Relaxed point defects in AgZn2AlSe4 (I-42m)

Each is one defect in a periodic cell, named by the atoms that it adds and removes. Nearby atoms may have rearranged, and its site needn't be the most stable one. Unless it was free, the lattice is the bulk crystal's, which may come from another functional.

One Se vacancy (Ag6Al6Se23Zn12, charge +2), relaxed in r2SCAN:
47
Lattice="2.9055 -8.7166 -5.6056 2.9055 8.7166 -5.6056 8.7166 -2.9055 5.6056" pbc="T T T"
Zn 5.883 -2.971 -8.428
Se 4.556 -1.259 -7.172
Se 7.172 -4.501 -7.056
Se 10.289 -1.433 -7.034
Se 4.375 4.458 -7.034
Al 5.789 -5.834 -5.646
Ag 8.696 -2.982 -5.626
Ag 3.011 -2.807 -5.646
Al 5.409 -0.394 -5.202
Se 4.526 -4.404 -4.185
Se 10.31 -4.421 -4.175
Se 12.99 -1.344 -4.206
Se 10.253 1.291 -4.19
Se 7.099 4.427 -4.179
Se 4.47 7.171 -4.202
Se 7.184 -7.063 -4.132
Se 7.202 -1.403 -4.142
Se 4.384 1.369 -4.112
Zn 6.29 -9.048 -3.222
Zn 2.574 -5.335 -3.228
Zn 8.828 -5.781 -2.785
Zn 11.569 -2.823 -2.807
Zn 2.813 -0.015 -2.753
Zn 8.696 0.039 -2.759
Zn 5.851 2.865 -2.751
Zn 11.567 2.914 -2.833
Zn 8.734 5.749 -2.828
Zn 5.842 -2.909 -2.715
Se 7.414 -4.267 -1.46
Se 10.12 -7.333 -1.415
Se 4.252 -1.55 -1.44
Se 10.042 -1.535 -1.439
Se 7.346 1.523 -1.387
Se 1.501 1.553 -1.43
Se 10.067 4.24 -1.447
Al 8.727 -8.715 -0.061
Al 2.893 -2.922 -0.049
Al 8.719 -2.894 0.011
Ag 11.557 -0.019 0.003
Al 8.73 2.902 0.008
Ag 11.603 5.788 -0.031
Ag 5.751 -0.003 0.064
Ag 6.084 -5.537 0.298
Se 10.07 -4.285 1.421
Se 7.35 -1.558 1.445
Se 10.083 1.562 1.452
Zn 8.707 0.013 2.784

One Se vacancy (Ag6Al6Se23Zn12, charge -2), relaxed in r2SCAN:
47
Lattice="2.9055 -8.7166 -5.6056 2.9055 8.7166 -5.6056 8.7166 -2.9055 5.6056" pbc="T T T"
Zn 5.869 -2.832 -8.425
Zn 8.776 0.312 -8.026
Zn 5.279 2.301 -7.43
Se 10.428 -1.395 -7.091
Se 4.464 4.63 -7.073
Se 7.199 -4.404 -7.03
Se 4.5 -1.316 -7.037
Ag 7.783 1.973 -6.442
Al 5.785 0.401 -5.831
Ag 2.987 2.934 -5.675
Ag 8.72 -2.736 -5.614
Al 5.86 -5.747 -5.536
Ag 3.084 -2.988 -5.512
Ag 2.98 8.655 -5.529
Se 7.254 4.298 -4.352
Se 7.088 -1.159 -4.296
Se 10.23 1.423 -4.344
Se 7.266 -7.159 -4.203
Se 10.249 -4.447 -4.212
Se 13.047 -1.343 -4.088
Se 4.383 1.379 -4.057
Se 4.511 -4.558 -4.013
Se 4.619 7.242 -4.031
Zn 5.875 -2.867 -2.92
Zn 11.652 -2.946 -2.856
Zn 8.759 0.037 -2.94
Zn 8.692 -5.765 -2.776
Zn 5.814 2.959 -2.824
Zn 2.865 0.005 -2.723
Se 10.086 -1.529 -1.506
Se 7.414 1.577 -1.488
Se 10.121 -7.32 -1.415
Se 7.297 -4.275 -1.4
Se 4.288 -1.542 -1.436
Se 1.549 1.6 -1.375
Se 10.119 4.265 -1.434
Al 8.733 -2.912 -0.075
Al 8.793 -8.742 0.022
Ag 5.878 0.002 -0.043
Al 8.735 2.913 -0.014
Al 2.939 -2.864 0.054
Se 10.109 -4.243 1.388
Se 7.422 -1.561 1.417
Se 10.104 1.577 1.436
Zn 8.671 -5.809 2.688
Zn 5.84 -3 2.71
Zn 8.733 0.025 2.822

One Se vacancy (Ag6Al6Se23Zn12, charge -1, atomic moments summing to 0.5 μB), relaxed in r2SCAN:
47
Lattice="2.9055 -8.7166 -5.6056 2.9055 8.7166 -5.6056 8.7166 -2.9055 5.6056" pbc="T T T"
Ag 5.841 -0.011 -11.147
Zn 5.853 -2.824 -8.386
Zn 5.846 2.61 -7.892
Se 7.161 -4.415 -6.997
Se 10.414 -1.428 -7.029
Se 4.529 -1.238 -7.01
Se 4.446 4.526 -7.039
Ag 7.917 1.853 -6.444
Al 5.876 0.383 -5.776
Ag 8.7 -2.801 -5.563
Al 5.821 -5.799 -5.544
Ag 3.066 -2.94 -5.525
Se 10.165 1.424 -4.361
Se 7.097 -1.196 -4.252
Se 7.245 4.339 -4.328
Se 7.248 -7.167 -4.186
Se 10.26 -4.432 -4.164
Se 13.044 -1.32 -4.054
Se 4.42 1.434 -4.137
Se 4.572 7.241 -4.061
Se 4.438 -4.596 -3.998
Zn 5.84 -2.883 -2.864
Zn 8.73 0.04 -2.891
Zn 8.696 -5.762 -2.766
Zn 11.632 -2.901 -2.802
Zn 2.899 0.015 -2.807
Zn 5.817 2.995 -2.822
Zn 5.922 -8.581 -2.575
Se 4.257 -1.541 -1.456
Se 10.038 -1.53 -1.474
Se 7.385 1.599 -1.465
Se 10.115 -7.322 -1.401
Se 7.254 -4.311 -1.387
Se 1.558 1.57 -1.414
Se 10.118 4.257 -1.428
Al 8.688 -2.924 -0.053
Ag 5.857 -0.009 -0.056
Al 8.781 -8.72 0.04
Al 2.922 -2.878 0.04
Ag 11.595 0.046 -0.024
Al 8.724 2.928 0.007
Se 10.084 -4.256 1.394
Se 7.388 -1.556 1.43
Se 10.08 1.607 1.482
Zn 8.675 -5.833 2.712
Zn 5.83 -3.002 2.724
Zn 8.72 0.019 2.819

One Se vacancy (Ag6Al6Se23Zn12, charge -3, atomic moments summing to 0.5 μB), loosely relaxed in r2SCAN:
47
Lattice="2.9055 -8.7166 -5.6056 2.9055 8.7166 -5.6056 8.7166 -2.9055 5.6056" pbc="T T T"
Ag 5.845 -0.041 -11.136
Zn 5.882 -2.82 -8.422
Zn 8.648 0.387 -8.024
Zn 5.222 2.242 -7.373
Se 10.362 -1.364 -7.155
Se 7.231 -4.408 -7.069
Se 4.455 4.629 -7.098
Se 4.571 -1.281 -7.011
Ag 7.768 2.01 -6.318
Al 5.873 0.438 -5.743
Al 5.889 -5.721 -5.558
Ag 3.105 -2.963 -5.551
Ag 8.749 -2.765 -5.614
Ag 2.997 2.932 -5.646
Se 10.217 1.423 -4.353
Se 7.249 4.284 -4.391
Se 7.283 -7.127 -4.234
Se 10.294 -4.428 -4.188
Se 7.101 -1.247 -4.236
Se 13.017 -1.306 -4.142
Se 4.6 7.248 -4.064
Se 4.517 -4.546 -4.05
Se 4.342 1.345 -4.015
Zn 5.902 -2.927 -2.89
Zn 8.758 0.024 -2.947
Zn 5.828 2.921 -2.862
Zn 8.708 -5.761 -2.791
Zn 11.719 -2.912 -2.827
Zn 2.85 -0.03 -2.698
Se 10.094 -1.525 -1.501
Se 7.432 1.572 -1.488
Se 10.098 4.281 -1.455
Se 10.127 -7.319 -1.43
Se 7.315 -4.318 -1.357
Se 4.304 -1.567 -1.431
Se 1.559 1.606 -1.366
Al 8.746 -2.913 -0.077
Al 8.749 -8.752 -0.03
Al 2.915 -2.871 0.034
Ag 5.877 0.006 -0.038
Al 8.742 2.923 -0.017
Se 10.105 -4.257 1.379
Se 7.427 -1.569 1.412
Se 10.108 1.582 1.433
Zn 8.653 -5.813 2.69
Zn 5.782 -2.984 2.694
Zn 8.743 0.014 2.812

One Zn vacancy (Ag6Al6Se24Zn11, charge -2), relaxed in r2SCAN:
47
Lattice="2.9055 -8.7166 -5.6056 2.9055 8.7166 -5.6056 8.7166 -2.9055 5.6056" pbc="T T T"
Zn 5.809 -2.865 -8.417
Zn 8.654 0.051 -8.325
Se 7.178 -4.46 -7.082
Se 10.263 -1.346 -7.059
Se 7.069 1.372 -7.123
Se 4.536 4.45 -7.129
Se 4.435 -1.369 -7.029
Al 5.886 0.001 -5.656
Ag 8.643 2.817 -5.678
Ag 2.989 2.979 -5.675
Al 5.731 5.812 -5.655
Al 5.807 -5.745 -5.57
Ag 8.72 -2.909 -5.617
Ag 14.448 -2.811 -5.557
Ag 2.974 -2.984 -5.54
Al 11.634 -0.07 -5.544
Se 7.168 -7.175 -4.171
Se 4.478 1.335 -4.198
Se 10.261 1.374 -4.175
Se 7.153 4.475 -4.205
Se 4.451 7.201 -4.178
Se 4.455 -4.546 -4.098
Se 10.26 -4.479 -4.15
Se 7.174 -1.364 -4.147
Se 12.989 -1.27 -4.075
Zn 5.774 -2.964 -2.876
Zn 11.67 -2.864 -2.872
Zn 8.7 -5.845 -2.784
Zn 2.923 0.002 -2.815
Zn 8.756 -0.011 -2.817
Zn 5.822 2.903 -2.848
Zn 8.684 5.81 -2.811
Zn 11.655 2.863 -2.716
Se 7.376 1.551 -1.453
Se 10.056 -7.382 -1.406
Se 7.36 -4.269 -1.424
Se 4.267 -1.553 -1.446
Se 10.085 -1.557 -1.42
Se 1.577 1.561 -1.433
Se 10.055 4.277 -1.435
Al 8.728 -2.919 0.001
Ag 5.808 -0.003 -0.009
Al 8.714 2.91 0.003
Se 10.071 -4.268 1.443
Se 7.371 -1.557 1.444
Se 10.069 1.543 1.436
Zn 8.714 0.004 2.84

One Al vacancy (Ag6Al5Se24Zn12, charge -3), relaxed in r2SCAN:
47
Lattice="2.9055 -8.7166 -5.6056 2.9055 8.7166 -5.6056 8.7166 -2.9055 5.6056" pbc="T T T"
Ag 5.788 -0.017 -11.153
Zn 5.679 -2.829 -8.363
Se 10.251 -1.332 -7.075
Se 4.47 4.424 -7.051
Se 7.149 -4.405 -7.046
Se 4.555 -1.257 -7.014
Se 7.066 1.259 -7.034
Ag 8.622 2.804 -5.728
Al 5.806 -5.74 -5.606
Al 11.601 -0.01 -5.597
Al 5.812 5.796 -5.606
Ag 8.638 -2.8 -5.501
Ag 3.015 2.825 -5.472
Se 7.183 -7.14 -4.216
Se 10.256 -4.455 -4.211
Se 4.475 -4.383 -4.174
Se 7.09 -1.254 -4.188
Se 12.953 -1.327 -4.153
Se 4.54 1.239 -4.184
Se 10.24 1.335 -4.159
Se 7.149 4.42 -4.162
Se 4.477 7.141 -4.163
Zn 5.729 -8.578 -2.779
Zn 3.063 -5.861 -2.779
Zn 8.717 -5.793 -2.824
Zn 5.967 -2.828 -2.844
Zn 8.675 -0.172 -2.825
Zn 2.98 0.133 -2.815
Zn 5.644 2.832 -2.845
Zn 11.635 2.861 -2.809
Zn 8.671 5.804 -2.816
Zn 11.695 -3.033 -2.745
Se 7.375 1.557 -1.478
Se 10.056 -7.361 -1.438
Se 7.383 -4.291 -1.391
Se 4.248 -1.583 -1.439
Se 10.125 -1.58 -1.399
Se 1.519 1.577 -1.391
Se 10.064 4.251 -1.445
Ag 11.684 -5.714 -0.147
Ag 5.827 -0.013 -0.06
Al 8.77 -2.933 0.015
Al 8.688 2.878 -0.021
Se 7.37 -1.572 1.435
Se 10.058 1.531 1.404
Se 10.098 -4.263 1.487
Zn 8.716 0.009 2.802

One Al vacancy (Ag6Al5Se24Zn12, charge -2, atomic moments summing to 0.7 μB), relaxed in r2SCAN:
47
Lattice="2.9055 -8.7166 -5.6056 2.9055 8.7166 -5.6056 8.7166 -2.9055 5.6056" pbc="T T T"
Ag 5.793 -0.007 -11.165
Zn 5.701 -2.823 -8.377
Se 7.153 -4.41 -7.053
Se 10.244 -1.326 -7.071
Se 4.567 -1.246 -7.021
Se 7.059 1.252 -7.04
Se 4.468 4.415 -7.048
Ag 2.981 -2.806 -5.739
Ag 8.627 2.799 -5.729
Al 5.812 -5.754 -5.609
Al 11.607 -0.004 -5.606
Al 5.804 5.788 -5.598
Ag 8.612 -2.78 -5.534
Ag 3.027 2.803 -5.502
Se 7.184 -7.144 -4.21
Se 4.466 -4.398 -4.184
Se 10.242 -4.435 -4.214
Se 12.953 -1.328 -4.16
Se 4.577 1.205 -4.166
Se 10.242 1.344 -4.167
Se 7.151 4.409 -4.168
Se 4.475 7.146 -4.167
Se 7.068 -1.224 -4.148
Zn 5.732 -8.588 -2.788
Zn 3.036 -5.867 -2.788
Zn 8.716 -5.793 -2.823
Zn 11.699 -3.023 -2.761
Zn 5.898 -2.838 -2.83
Zn 8.695 -0.111 -2.8
Zn 2.974 0.093 -2.798
Zn 5.693 2.839 -2.827
Zn 11.632 2.868 -2.808
Zn 8.665 5.798 -2.812
Se 7.377 1.556 -1.456
Se 10.066 -7.35 -1.441
Se 7.361 -4.279 -1.413
Se 4.243 -1.58 -1.427
Se 10.118 -1.589 -1.4
Se 1.533 1.571 -1.408
Se 10.067 4.256 -1.445
Al 8.749 -2.938 0.02
Ag 5.828 -0.019 -0.041
Al 8.703 2.893 -0.014
Se 7.365 -1.576 1.444
Se 10.077 1.524 1.407
Se 10.1 -4.27 1.477
Zn 8.716 0.006 2.802

One interstitial Se atom (Ag6Al6Se25Zn12, charge -2), loosely relaxed in r2SCAN:
49
Lattice="2.9055 -8.7166 -5.6056 2.9055 8.7166 -5.6056 8.7166 -2.9055 5.6056" pbc="T T T"
Zn 5.828 2.891 -8.377
Zn 6.176 -2.61 -8.21
Se 4.482 4.512 -7.097
Se 10.348 -1.421 -7.04
Se 4.512 -1.289 -6.99
Se 7.204 1.36 -7.005
Se 7.256 -4.397 -6.872
Al 5.815 -5.801 -5.583
Ag 2.95 -2.885 -5.628
Al 5.817 0.051 -5.551
Ag 8.897 -2.875 -5.454
Se 4.242 1.321 -4.296
Se 6.879 4.382 -4.296
Se 7.203 -7.136 -4.185
Se 4.437 -4.467 -4.161
Se 7.147 -1.371 -4.166
Se 10.264 1.292 -4.187
Se 4.6 7.402 -4.183
Se 10.411 -4.541 -4.133
Se 12.981 -1.366 -4.113
Zn 5.422 2.933 -2.964
Zn 8.822 -5.842 -2.843
Zn 5.816 -2.935 -2.804
Zn 2.804 -0.035 -2.838
Zn 11.575 2.882 -2.838
Zn 5.985 -8.667 -2.718
Zn 11.587 -2.909 -2.742
Zn 8.611 0.025 -2.735
Zn 8.557 5.194 -2.732
Se 7.378 1.964 -1.984
Se 7.372 -4.343 -1.534
Se 4.281 -1.489 -1.5
Se 10.104 -7.374 -1.391
Se 9.971 -1.614 -1.422
Se 1.539 1.584 -1.444
Se 10.098 4.04 -1.264
Ag 5.685 0.487 -0.546
Al 2.886 -2.773 -0.054
Ag 11.481 0.121 -0.129
Ag 11.548 5.818 -0.058
Al 8.75 -8.749 0.001
Ag 5.834 -5.75 0.056
Al 8.539 -2.976 0.072
Al 8.811 2.555 0.172
Se 8.027 0.411 0.642
Se 10.047 -4.322 1.402
Se 6.988 -2.171 1.556
Se 10.646 1.84 1.678
Zn 9.002 0.288 2.776

One interstitial Se atom (Ag6Al6Se25Zn12, charge -1, atomic moments summing to 0.7 μB), relaxed in r2SCAN:
49
Lattice="2.9055 -8.7166 -5.6056 2.9055 8.7166 -5.6056 8.7166 -2.9055 5.6056" pbc="T T T"
Zn 6.153 -2.633 -8.213
Se 4.446 4.523 -7.108
Se 4.501 -1.302 -7
Se 10.327 -1.346 -6.996
Se 7.2 1.408 -7.01
Se 7.246 -4.423 -6.906
Al 5.822 0.062 -5.582
Al 5.843 -5.79 -5.537
Ag 8.893 -2.937 -5.484
Ag 2.875 -2.705 -5.486
Se 4.319 1.357 -4.261
Se 7.231 -7.154 -4.161
Se 10.409 -4.633 -4.194
Se 4.429 -4.431 -4.18
Se 7.158 -1.372 -4.221
Se 13.014 -1.36 -4.153
Se 10.265 1.373 -4.22
Se 6.958 4.386 -4.194
Se 4.601 7.349 -4.178
Zn 11.65 -2.976 -2.863
Zn 2.809 0.042 -2.865
Zn 8.689 0.005 -2.875
Zn 5.571 2.913 -2.9
Zn 2.912 -5.792 -2.784
Zn 8.823 -5.846 -2.833
Zn 5.818 -2.915 -2.82
Zn 5.926 -8.635 -2.735
Zn 8.566 5.522 -2.605
Se 7.304 1.665 -1.746
Se 7.432 -4.297 -1.597
Se 10.075 -1.599 -1.578
Se 4.173 -1.53 -1.583
Se 10.141 -7.278 -1.317
Se 1.573 1.563 -1.349
Se 10.004 4.062 -1.321
Ag 5.724 0.149 -0.263
Al 8.562 -2.776 -0.074
Ag 11.53 0.061 -0.138
Ag 11.539 5.729 -0.057
Al 8.783 -8.693 0.029
Ag 5.847 -5.656 -0.013
Al 2.897 -2.844 -0.038
Al 8.738 2.426 0.134
Se 8.234 0.016 0.902
Se 6.537 -2.224 1.002
Se 9.896 -4.099 1.428
Se 10.596 1.819 1.622
Zn 8.653 -5.762 2.769
Zn 9.115 0.392 3.05

One interstitial Zn atom (Ag6Al6Se24Zn13, charge +2), relaxed in r2SCAN:
49
Lattice="2.9055 -8.7166 -5.6056 2.9055 8.7166 -5.6056 8.7166 -2.9055 5.6056" pbc="T T T"
Zn 5.806 2.951 -8.361
Zn 5.961 -2.806 -8.299
Se 7.147 1.362 -7.054
Se 7.174 -4.459 -7.01
Se 4.436 -1.377 -7.036
Se 10.235 -1.289 -7.047
Se 4.426 4.463 -6.996
Al 5.812 -5.806 -5.557
Ag 2.929 -2.947 -5.581
Ag 8.69 -2.829 -5.63
Al 5.79 0.024 -5.631
Ag 8.694 2.881 -5.619
Al 5.798 5.828 -5.588
Se 7.212 -7.169 -4.184
Se 10.215 -4.373 -4.154
Se 7.097 -1.35 -4.175
Se 4.377 1.341 -4.207
Se 10.279 1.392 -4.175
Se 7.145 4.43 -4.17
Se 4.453 7.207 -4.177
Se 4.468 -4.457 -4.124
Se 12.988 -1.292 -4.15
Zn 8.703 0.007 -3.009
Zn 11.763 -2.948 -2.908
Zn 5.628 2.968 -2.938
Zn 5.801 -8.658 -2.832
Zn 8.709 -5.808 -2.8
Zn 5.791 -2.9 -2.764
Zn 2.913 -0.032 -2.775
Zn 11.628 2.899 -2.775
Zn 8.53 5.759 -2.685
Se 9.983 -1.591 -1.469
Se 7.427 1.608 -1.47
Se 10.086 4.335 -1.451
Se 10.052 -7.331 -1.41
Se 7.334 -4.294 -1.438
Se 4.276 -1.542 -1.394
Se 1.594 1.54 -1.406
Ag 11.603 -11.562 0.023
Al 8.71 -8.698 0.01
Al 8.724 -3.058 0.021
Ag 5.884 -0.01 0.007
Zn 8.701 0.012 -0.004
Ag 11.51 0.03 -0.008
Al 8.7 3.077 0.008
Se 10.105 -4.311 1.474
Se 7.449 -1.59 1.486
Se 9.975 1.622 1.489
Zn 8.72 -0.002 3.016

One interstitial Al atom (Ag6Al7Se24Zn12, charge +3), loosely relaxed in r2SCAN:
49
Lattice="2.9055 -8.7166 -5.6056 2.9055 8.7166 -5.6056 8.7166 -2.9055 5.6056" pbc="T T T"
Zn 6.107 -2.706 -8.173
Se 10.228 -1.258 -7.057
Se 7.142 1.362 -7.056
Se 7.196 -4.476 -6.99
Se 4.433 -1.405 -7.021
Se 4.433 4.478 -7.011
Ag 2.913 -2.954 -5.557
Ag 8.725 -2.825 -5.646
Ag 14.478 -2.822 -5.569
Al 5.798 0.017 -5.64
Al 5.803 -5.806 -5.542
Se 7.207 -7.153 -4.17
Se 7.098 -1.373 -4.198
Se 4.367 1.292 -4.2
Se 10.281 1.407 -4.183
Se 7.137 4.403 -4.192
Se 4.452 7.224 -4.199
Se 4.473 -4.445 -4.124
Se 10.225 -4.368 -4.146
Se 12.989 -1.257 -4.137
Zn 8.706 -0.004 -3.096
Zn 11.869 -3.01 -2.989
Zn 5.516 3.028 -3.05
Zn 5.785 -8.643 -2.848
Zn 8.707 -5.803 -2.794
Zn 5.792 -2.897 -2.766
Zn 2.887 -0.043 -2.758
Zn 11.62 2.902 -2.776
Zn 2.925 -5.751 -2.749
Zn 8.401 5.671 -2.581
Se 10.051 -7.318 -1.407
Se 7.337 -4.286 -1.445
Se 4.271 -1.548 -1.406
Se 9.945 -1.526 -1.426
Se 1.598 1.53 -1.385
Se 7.469 1.53 -1.431
Se 10.079 4.341 -1.445
Al 8.71 -8.686 0.009
Ag 5.801 -5.844 -0.041
Al 8.718 -3.077 0.024
Al 2.894 -2.884 0.011
Ag 5.806 -0.003 0.005
Al 8.706 0.007 0.002
Ag 11.613 0.013 -0.018
Al 8.699 3.082 0.011
Se 7.476 -1.52 1.445
Se 9.94 1.536 1.436
Se 10.094 -4.309 1.478
Zn 8.717 -0.012 3.091

Se in place of one Ag atom (Ag5Al6Se25Zn12, charge +3), relaxed in r2SCAN:
48
Lattice="2.9055 -8.7166 -5.6056 2.9055 8.7166 -5.6056 8.7166 -2.9055 5.6056" pbc="T T T"
Zn 5.704 -2.954 -8.356
Se 7.082 -4.535 -7.082
Se 10.209 -1.384 -7.063
Se 4.452 -1.343 -7.058
Se 4.455 4.417 -7.05
Se 7.151 1.349 -7.021
Ag 8.622 -2.951 -5.661
Ag 2.913 -2.873 -5.61
Al 5.797 -0.013 -5.579
Ag 2.912 2.864 -5.618
Ag 8.712 2.896 -5.59
Al 5.83 -5.772 -5.468
Se 7.207 -7.176 -4.159
Se 10.207 -4.446 -4.192
Se 7.168 -1.369 -4.177
Se 12.926 -1.332 -4.202
Se 4.441 1.349 -4.15
Se 10.304 1.32 -4.159
Se 4.482 7.121 -4.178
Se 4.443 -4.407 -4.14
Se 7.131 4.48 -4.145
Zn 5.842 -8.626 -2.762
Zn 2.989 -5.781 -2.766
Zn 8.693 -5.776 -2.772
Zn 11.541 -3.001 -2.763
Zn 5.857 -2.898 -2.779
Zn 2.982 -0.101 -2.846
Zn 8.726 -0.051 -2.83
Zn 5.799 2.879 -2.805
Se 10.086 -1.551 -1.454
Se 7.461 1.618 -1.505
Se 10.073 -7.317 -1.435
Se 7.353 -4.264 -1.397
Se 4.326 -1.522 -1.416
Se 1.543 1.552 -1.398
Se 10.074 4.245 -1.427
Al 8.658 -8.673 -0.121
Al 2.966 -2.94 -0.098
Se 11.617 -11.607 -0.004
Al 8.734 -2.9 -0.013
Ag 5.903 0.086 -0.048
Al 8.681 2.864 0.112
Se 10.081 -4.244 1.443
Se 7.368 -1.541 1.415
Se 10.075 1.489 1.449
Zn 8.827 -5.862 2.727
Zn 5.77 -2.808 2.724
Zn 8.598 0.045 2.772

Se in place of one Ag atom (Ag5Al6Se25Zn12, charge +1), loosely relaxed in r2SCAN:
48
Lattice="2.9055 -8.7166 -5.6056 2.9055 8.7166 -5.6056 8.7166 -2.9055 5.6056" pbc="T T T"
Zn 5.73 -2.957 -8.433
Se 7.161 -4.451 -7.088
Se 4.451 -1.351 -7.099
Se 10.289 -1.374 -7.084
Se 4.424 4.452 -7.051
Se 7.141 1.354 -7.044
Ag 8.717 -2.892 -5.646
Al 5.786 -0.009 -5.62
Ag 8.712 2.89 -5.605
Al 5.863 -5.742 -5.549
Se 3.406 -8.213 -5.185
Se 7.178 -7.158 -4.163
Se 10.242 -4.481 -4.222
Se 4.45 -4.418 -4.171
Se 7.147 -1.371 -4.206
Se 4.408 1.322 -4.175
Se 10.258 1.336 -4.167
Se 7.133 4.418 -4.163
Se 12.918 -1.252 -4.141
Se 4.548 7.108 -4.132
Zn 2.934 -0.139 -2.875
Zn 5.848 -8.668 -2.756
Zn 2.941 -5.753 -2.769
Zn 8.717 -5.788 -2.818
Zn 11.563 -2.976 -2.829
Zn 5.836 -2.901 -2.809
Zn 8.683 -0.022 -2.842
Zn 5.796 2.846 -2.807
Zn 11.538 2.917 -2.758
Zn 8.73 5.696 -2.778
Se 10.059 -1.571 -1.481
Se 7.32 1.484 -1.453
Se 1.616 1.621 -1.459
Se 10.071 -7.33 -1.442
Se 7.353 -4.273 -1.446
Se 4.276 -1.57 -1.432
Se 10.066 4.242 -1.368
Al 8.667 -8.676 -0.075
Al 2.932 -2.967 -0.057
Al 8.683 2.861 -0.056
Ag 11.628 -5.766 -0.017
Al 8.72 -2.919 -0.02
Ag 5.804 -0.034 0.041
Ag 11.6 -0.031 -0.032
Se 10.026 -4.297 1.442
Se 7.335 -1.622 1.44
Se 10.024 1.493 1.418
Zn 8.571 0.016 2.726

Se in place of one Ag atom (Ag5Al6Se25Zn12, charge +2, atomic moments summing to 0.7 μB), loosely relaxed in r2SCAN:
48
Lattice="2.9055 -8.7166 -5.6056 2.9055 8.7166 -5.6056 8.7166 -2.9055 5.6056" pbc="T T T"
Zn 5.723 -2.956 -8.388
Se 7.133 -4.493 -7.087
Se 10.245 -1.369 -7.067
Se 4.449 -1.344 -7.085
Se 7.145 1.342 -7.059
Se 4.45 4.428 -7.046
Ag 8.669 -2.914 -5.652
Ag 2.914 -2.866 -5.621
Al 5.795 -0.009 -5.61
Ag 8.705 2.883 -5.613
Al 5.853 -5.751 -5.52
Se 3.202 -8.394 -5.355
Se 7.18 -7.168 -4.16
Se 10.223 -4.463 -4.207
Se 4.443 -4.419 -4.164
Se 7.16 -1.361 -4.193
Se 12.898 -1.264 -4.174
Se 4.424 1.331 -4.164
Se 10.268 1.35 -4.152
Se 4.529 7.072 -4.156
Se 7.161 4.434 -4.141
Zn 2.963 -0.14 -2.875
Zn 5.833 -8.681 -2.78
Zn 2.951 -5.773 -2.78
Zn 8.697 -5.778 -2.796
Zn 11.553 -2.984 -2.807
Zn 5.845 -2.9 -2.808
Zn 8.707 -0.031 -2.83
Zn 5.804 2.856 -2.809
Zn 11.637 2.893 -2.791
Zn 8.714 5.804 -2.797
Se 10.075 -1.564 -1.469
Se 7.389 1.548 -1.463
Se 10.063 -7.315 -1.438
Se 7.346 -4.265 -1.428
Se 4.304 -1.554 -1.427
Se 1.568 1.588 -1.433
Se 10.062 4.231 -1.409
Al 8.643 -8.652 -0.092
Al 2.971 -2.975 -0.067
Al 8.725 -2.911 -0.021
Ag 5.842 0.022 0.003
Ag 11.615 -0.039 -0.024
Al 8.692 2.868 0.041
Se 10.047 -4.276 1.44
Se 7.349 -1.585 1.431
Se 10.056 1.487 1.439
Zn 8.564 0.047 2.738

Se in place of one Al atom (Ag6Al5Se25Zn12, charge +1), relaxed in r2SCAN:
48
Lattice="2.9055 -8.7166 -5.6056 2.9055 8.7166 -5.6056 8.7166 -2.9055 5.6056" pbc="T T T"
Zn 5.85 -2.945 -8.463
Se 7.255 1.466 -7.19
Se 4.372 -1.445 -7.145
Se 10.259 -1.361 -7.056
Se 7.156 -4.452 -7.035
Se 4.441 4.456 -7.042
Al 5.811 -5.821 -5.605
Ag 8.729 -2.917 -5.619
Se 5.829 0.013 -5.586
Al 11.609 -0.004 -5.615
Al 5.806 5.797 -5.602
Se 7.189 -7.163 -4.192
Se 10.262 -4.475 -4.182
Se 4.466 -4.449 -4.18
Se 12.97 -1.359 -4.185
Se 10.267 1.351 -4.17
Se 7.175 4.455 -4.172
Se 4.456 7.166 -4.182
Se 7.258 -1.471 -4.028
Se 4.362 1.438 -4.031
Zn 5.863 -8.744 -2.866
Zn 2.847 -5.752 -2.864
Zn 11.576 -2.882 -2.86
Zn 8.723 -5.825 -2.807
Zn 11.61 2.907 -2.798
Zn 5.863 2.954 -2.751
Zn 5.769 -2.964 -2.725
Zn 2.836 -0.048 -2.736
Zn 8.779 0.024 -2.746
Se 10.062 -7.378 -1.446
Se 7.388 -4.273 -1.433
Se 4.252 -1.559 -1.423
Se 10.096 -1.566 -1.415
Se 7.368 1.544 -1.431
Se 1.534 1.564 -1.432
Se 10.068 4.264 -1.449
Ag 5.825 -5.806 -0.005
Ag 11.597 -5.837 -0.007
Al 8.722 -2.911 0.016
Ag 5.823 -0.016 -0.012
Ag 11.612 0.012 0.012
Al 8.729 2.91 -0.011
Se 10.072 -4.277 1.442
Se 7.364 -1.557 1.435
Se 10.055 1.548 1.443
Zn 5.813 -2.901 2.797
Zn 8.703 -0.009 2.799
Ag 8.711 -2.911 5.588

Ag in place of one Se atom (Ag7Al6Se23Zn12, charge +3), loosely relaxed in r2SCAN:
48
Lattice="2.9055 -8.7166 -5.6056 2.9055 8.7166 -5.6056 8.7166 -2.9055 5.6056" pbc="T T T"
Zn 5.875 -3.068 -8.393
Ag 6.231 0.38 -8.431
Se 4.555 -1.259 -7.098
Se 7.2 -4.52 -7.016
Se 10.311 -1.467 -7.015
Se 4.38 4.474 -7.047
Al 5.78 -5.839 -5.638
Ag 8.696 -2.974 -5.61
Ag 2.878 -2.905 -5.543
Al 5.456 -0.333 -5.148
Se 4.554 -4.37 -4.186
Se 10.301 -4.435 -4.17
Se 12.932 -1.295 -4.179
Se 10.259 1.305 -4.192
Se 7.126 4.421 -4.176
Se 4.517 7.073 -4.188
Se 7.25 -1.365 -4.141
Se 4.389 1.407 -4.09
Se 7.1 -7.043 -4.043
Zn 2.581 -5.257 -3.259
Zn 6.357 -9.109 -3.223
Zn 8.797 -5.744 -2.771
Zn 11.478 -2.839 -2.783
Zn 8.771 5.734 -2.822
Zn 5.884 -2.868 -2.718
Zn 2.836 0.002 -2.728
Zn 8.706 0.079 -2.737
Zn 5.877 2.869 -2.742
Se 10.111 -7.327 -1.462
Se 7.407 -4.238 -1.444
Se 4.298 -1.516 -1.435
Se 10.043 -1.496 -1.413
Se 1.494 1.538 -1.404
Se 10.082 4.229 -1.43
Se 7.327 1.515 -1.347
Al 8.698 -8.66 -0.112
Al 2.977 -2.961 -0.109
Al 8.711 -2.86 0.019
Ag 11.587 0.006 0.003
Al 8.736 2.891 0.019
Ag 11.601 5.771 -0.018
Ag 6.049 -5.583 0.241
Ag 5.69 0.06 0.157
Se 10.074 -4.232 1.439
Se 7.33 -1.54 1.446
Se 10.077 1.546 1.472
Zn 8.669 -5.778 2.749
Zn 8.71 -0.022 2.793
